Relaxed crystal structures

La5GaSn2 (I4/mcm), relaxed in r2SCAN+rVV10:
{"group": "I4/mcm", "cell": {"a": 12.661, "c": 6.387}, "sites": [["La", "4b", 0, 0.5, 0.25], ["La", "16k", 0.0806, 0.2109, 0], ["Ga", "4a", 0, 0, 0.25], ["Sn", "8h", 0.1609, 0.6609, 0]]}

BaPtGaSn2 (I4mm), relaxed in r2SCAN+rVV10:
{"group": "I4mm", "cell": {"a": 4.768, "c": 10.95}, "sites": [["Ba", "2a", 0, 0, 0], ["Pt", "2a", 0, 0, 0.3608], ["Ga", "2a", 0, 0, 0.5864], ["Sn", "4b", 0, 0.5, 0.2461]]}

PdGaSn (F-43m), relaxed in r2SCAN+rVV10:
{"group": "F-43m", "cell": {"a": 6.184}, "sites": [["Pd", "4a", 0, 0, 0], ["Ga", "4c", 0.25, 0.25, 0.25], ["Sn", "4d", 0.75, 0.75, 0.75]]}
